Relaxed surfaces of Hf2GaC (P63/mmc)

Miller indices refer to the conventional cell with roughly a = 3.3 Å, c = 14.1 Å. A slab's termination, or an adsorbate's site, needn't be the most stable one. Unless it was free, the lattice is the bulk crystal's, which may come from another functional.

A (0001) slab (2 C, 2 Ga and 4 Hf atoms), relaxed in r2SCAN with the first 3 atoms held:
8
Lattice="3.2786 0 0 -1.6393 2.8394 0 0 0 26.6917" pbc="T T F"
Ga 0 1.893 12.227
Hf 1.639 0.946 14.464
C 0 0 15.71
Hf 0 1.893 7.488
C 0 0 8.741
Hf 1.639 0.946 9.988
Hf 0 1.893 16.982
Ga 1.639 0.946 19.155

A (10-10) slab (8 C, 8 Ga and 16 Hf atoms), relaxed in r2SCAN:
32
Lattice="3.2786 0 0 0 13.9287 0 0 0 27.3039" pbc="T T F"
Ga 1.639 3.482 7.942
Hf 0 1.214 8.558
Hf 0 5.75 8.558
C 1.639 7.008 9.366
C 1.639 13.885 9.366
Ga 0 3.482 10.315
Hf 0 8.205 10.383
Hf 0 12.688 10.383
Hf 1.639 1.286 11.3
Hf 1.639 5.678 11.3
Ga 1.639 10.447 11.323
C 0 0.013 12.228
C 0 6.951 12.228
Hf 1.639 8.193 13.17
Hf 1.639 12.7 13.17
Ga 1.639 3.482 13.281
Ga 0 10.447 14.023
Hf 0 1.229 14.134
Hf 0 5.735 14.134
C 1.639 6.977 15.076
C 1.639 13.916 15.076
Ga 0 3.482 15.98
Hf 0 8.251 16.004
Hf 0 12.642 16.004
Hf 1.639 1.241 16.921
Hf 1.639 5.723 16.921
Ga 1.639 10.447 16.989
C 0 0.043 17.938
C 0 6.921 17.938
Hf 1.639 8.179 18.745
Hf 1.639 12.715 18.745
Ga 0 10.447 19.362

A (20-21) slab (16 C, 16 Ga and 32 Hf atoms), relaxed in r2SCAN with the first 28 atoms held:
64
Lattice="3.2786 0 0 1.6393 28.0018 0 0 0 28.1907" pbc="T T F"
Hf 1.639 19.067 11.737
Ga 1.639 2.792 11.981
C 3.279 13.281 12.099
Ga 1.639 23.77 12.216
Hf 1.639 7.495 12.46
Hf 3.279 0.471 12.696
C 3.279 20.21 12.805
Hf 1.639 11.946 12.914
Hf 3.279 4.922 13.149
Ga 1.639 16.649 13.393
C 3.279 27.138 13.511
Ga 3.279 9.625 13.629
Hf 1.639 21.352 13.873
Hf 3.279 14.328 14.108
C 1.639 6.065 14.217
Hf 1.639 25.803 14.326
Hf 3.279 18.779 14.562
Ga 3.279 2.505 14.806
C 1.639 12.993 14.923
Ga 3.279 23.482 15.041
Hf 3.279 7.207 15.285
Hf 1.639 0.183 15.521
C 1.639 19.922 15.63
Hf 3.279 11.659 15.739
Hf 1.639 4.634 15.974
Ga 3.279 16.361 16.218
C 1.639 26.85 16.336
Ga 1.639 9.337 16.454
Hf 3.279 5.443 7.767
Ga 1.639 17.184 8.196
C 1.639 6.655 8.498
Hf 3.279 14.866 8.574
Hf 3.279 19.381 9.028
C 1.639 13.521 9.234
Ga 3.279 2.992 9.332
Hf 3.279 7.759 9.671
C 1.639 20.563 9.946
Hf 1.639 0.741 9.975
Hf 3.279 12.229 10.127
Hf 1.639 5.183 10.358
Ga 3.279 16.946 10.574
C 1.639 27.4 10.626
Ga 1.639 9.9 10.824
Hf 3.279 21.649 11.084
Hf 1.639 14.638 11.292
C 3.279 6.366 11.415
Hf 3.279 26.097 11.527
Hf 3.279 21.088 16.691
Hf 1.639 14.06 16.895
C 3.279 5.82 17.066
Hf 3.279 25.498 17.148
Hf 1.639 18.492 17.349
Ga 1.639 2.213 17.44
C 3.279 12.77 17.794
Ga 1.639 23.196 17.861
Hf 1.639 6.927 18.02
Hf 1.639 27.906 18.308
Hf 1.639 11.429 18.455
C 3.279 19.581 18.483
Ga 3.279 9.125 18.852
C 3.279 26.616 19.195
Hf 1.639 20.762 19.403
Hf 1.639 25.272 19.866
Ga 3.279 22.957 20.232

A (10-11) slab (8 C, 8 Ga and 16 Hf atoms), relaxed in r2SCAN with the first 13 atoms held:
32
Lattice="3.2786 0 0 1.6393 14.2152 0 0 0 27.0729" pbc="T T F"
C 1.639 13.081 11.441
Hf 1.639 4.659 11.656
Hf 3.279 11.672 12.12
Ga 1.639 9.291 12.601
C 3.279 5.69 12.832
Ga 1.639 2.089 13.064
Hf 1.639 13.923 13.545
Hf 1.639 6.721 14.009
C 3.279 12.514 14.224
Hf 3.279 4.092 14.439
Hf 1.639 11.105 14.902
Ga 3.279 8.724 15.383
C 1.639 5.123 15.615
Ga 1.639 3.08 7.89
Hf 3.279 0.761 8.08
C 3.279 13.576 8.619
Hf 3.279 5.17 8.939
Hf 1.639 12.212 9.379
C 1.639 6.19 9.994
Ga 3.279 9.837 10.012
Ga 3.279 2.649 10.273
Hf 1.639 0.287 10.762
Hf 3.279 7.269 11.165
Ga 3.279 1.533 15.839
Hf 3.279 13.353 16.3
Hf 3.279 6.19 16.768
C 1.639 11.971 17.068
Hf 1.639 3.556 17.197
Hf 3.279 10.567 17.581
Ga 1.639 8.268 18.009
C 3.279 4.541 18.474
Hf 1.639 5.673 19.324
